Relaxed crystal structures

Tl3VO4 (P-3), relaxed in r2SCAN+rVV10:
{"group": "P-3", "cell": {"a": 8.347, "c": 5.222}, "sites": [["V", "2d", "1/3", "2/3", 0.1758], ["O", "2d", "1/3", "2/3", 0.8413], ["O", "6g", 0.3735, 0.4949, 0.2746], ["Tl", "6g", 0.3486, 0.0798, 0.2745]]}

Tl8V2O9 (P-3), relaxed in r2SCAN+rVV10:
{"group": "P-3", "cell": {"a": 6.194, "c": 12.607}, "sites": [["O", "1a", 0, 0, 0], ["V", "2c", 0, 0, 0.1411], ["O", "6g", 0.1652, 0.8686, 0.1863], ["Tl", "2d", "1/3", "2/3", 0.0652], ["O", "2d", "1/3", "2/3", 0.6546], ["Tl", "6g", 0.3186, -0.0225, 0.3731]]}

Tl4V2O7 (R-3m), relaxed in r2SCAN+rVV10:
{"group": "R-3m", "cell": {"a": 5.837, "c": 29.111}, "sites": [["O", "3a", 0, 0, 0], ["V", "6c", 0, 0, 0.0617], ["O", "18h", 0.8407, 0.1593, 0.079], ["Tl", "6c", 0, 0, 0.3156], ["Tl", "6c", 0, 0, 0.1946]]}

Tl4V2O7 (R-3m), relaxed in r2SCAN+rVV10:
{"group": "R-3m", "cell": {"a": 5.867, "c": 52.05}, "sites": [["Tl", "6c", 0, 0, 0.3218], ["Tl", "6c", 0, 0, 0.3953], ["Tl", "6c", 0, 0, 0.2489], ["Tl", "6c", 0, 0, 0.182], ["V", "6c", 0, 0, 0.0391], ["V", "6c", 0, 0, 0.1082], ["O", "6c", 0, 0, 0.0737], ["O", "18h", 0.1577, 0.8423, 0.029], ["O", "18h", 0.8414, 0.1586, 0.118]]}

Tl4V2O7 (P63mc), relaxed in r2SCAN+rVV10:
{"group": "P6_3mc", "cell": {"a": 5.843, "c": 18.848}, "sites": [["O", "2b", "1/3", "2/3", 0.25], ["V", "2b", "1/3", "2/3", 0.3454], ["V", "2b", "1/3", "2/3", 0.1549], ["O", "6c", 0.4922, 0.5078, 0.3723], ["O", "6c", 0.1738, 0.8262, 0.1284], ["Tl", "2b", "1/3", "2/3", 0.7777], ["Tl", "2b", "1/3", "2/3", 0.9642], ["Tl", "2a", 0, 0, 0.2228], ["Tl", "2a", 0, 0, 0.0351]]}

Tl4V2O7 (R-3m), relaxed in r2SCAN:
{"group": "R-3m", "cell": {"a": 5.895, "c": 29.83}, "sites": [["O", "3a", 0, 0, 0], ["V", "6c", 0, 0, 0.0603], ["O", "18h", 0.8422, 0.1578, 0.0774], ["Tl", "6c", 0, 0, 0.3152], ["Tl", "6c", 0, 0, 0.1979]]}

Pb3V2O8 (R-3m), relaxed in r2SCAN+rVV10:
{"group": "R-3m", "cell": {"a": 5.657, "c": 20.11}, "sites": [["Pb", "3a", 0, 0, 0], ["Pb", "6c", 0, 0, 0.2014], ["V", "6c", 0, 0, 0.4049], ["O", "6c", 0, 0, 0.3209], ["O", "18h", 0.8349, 0.1651, 0.4335]]}

In4V2O7 (P-3m1), relaxed in r2SCAN+rVV10:
{"group": "P-3m1", "cell": {"a": 5.801, "c": 7.547}, "sites": [["In", "2d", "1/3", "2/3", 0.0997], ["In", "2d", "1/3", "2/3", 0.58], ["V", "2c", 0, 0, 0.2355], ["O", "1a", 0, 0, 0], ["O", "6i", 0.1612, 0.8388, 0.3039]]}

Tl2In2V2O7 (P-3m1), relaxed in r2SCAN+rVV10:
{"group": "P-3m1", "cell": {"a": 5.871, "c": 7.551}, "sites": [["Tl", "2d", "1/3", "2/3", 0.0743], ["In", "2d", "1/3", "2/3", 0.5474], ["V", "2c", 0, 0, 0.2381], ["O", "1a", 0, 0, 0], ["O", "6i", 0.1582, 0.8418, 0.3077]]}

Tl4V2O7 (P63mc), relaxed in r2SCAN+rVV10:
{"group": "P6_3mc", "cell": {"a": 5.863, "c": 16.451}, "sites": [["O", "2a", 0, 0, 0.25], ["V", "2a", 0, 0, 0.3583], ["V", "2a", 0, 0, 0.1399], ["O", "6c", 0.1584, 0.8416, 0.3894], ["O", "6c", 0.1577, 0.8423, 0.1091], ["Tl", "2b", "1/3", "2/3", 0.4864], ["Tl", "2b", "1/3", "2/3", 0.9995], ["Tl", "2b", "1/3", "2/3", 0.2676], ["Tl", "2b", "1/3", "2/3", 0.6716]]}

TlVO3 (R-3), relaxed in r2SCAN+rVV10:
{"group": "R-3", "cell": {"a": 5.011, "c": 21.533}, "sites": [["Tl", "6c", 0, 0, 0.1196], ["V", "6c", 0, 0, 0.347], ["O", "18f", 0.3875, 1, 0.0495]]}

TlVO3 (R-3), relaxed in HSE06+D3:
{"group": "R-3", "cell": {"a": 4.978, "c": 21.694}, "sites": [["Tl", "6c", 0, 0, 0.1193], ["V", "6c", 0, 0, 0.3472], ["O", "18f", 0.387, 0.9983, 0.0489]]}

TlVO3 (Pbcm), relaxed in HSE06+D3:
{"group": "Pbcm", "cell": {"a": 5.284, "b": 11.349, "c": 5.727}, "sites": [["Tl", "4d", 0.9317, 0.3987, 0.25], ["V", "4d", 0.4612, 0.167, 0.25], ["O", "4d", 0.153, 0.1549, 0.25], ["O", "4d", 0.5878, 0.0377, 0.25], ["O", "4c", 0.5647, 0.25, 0]]}
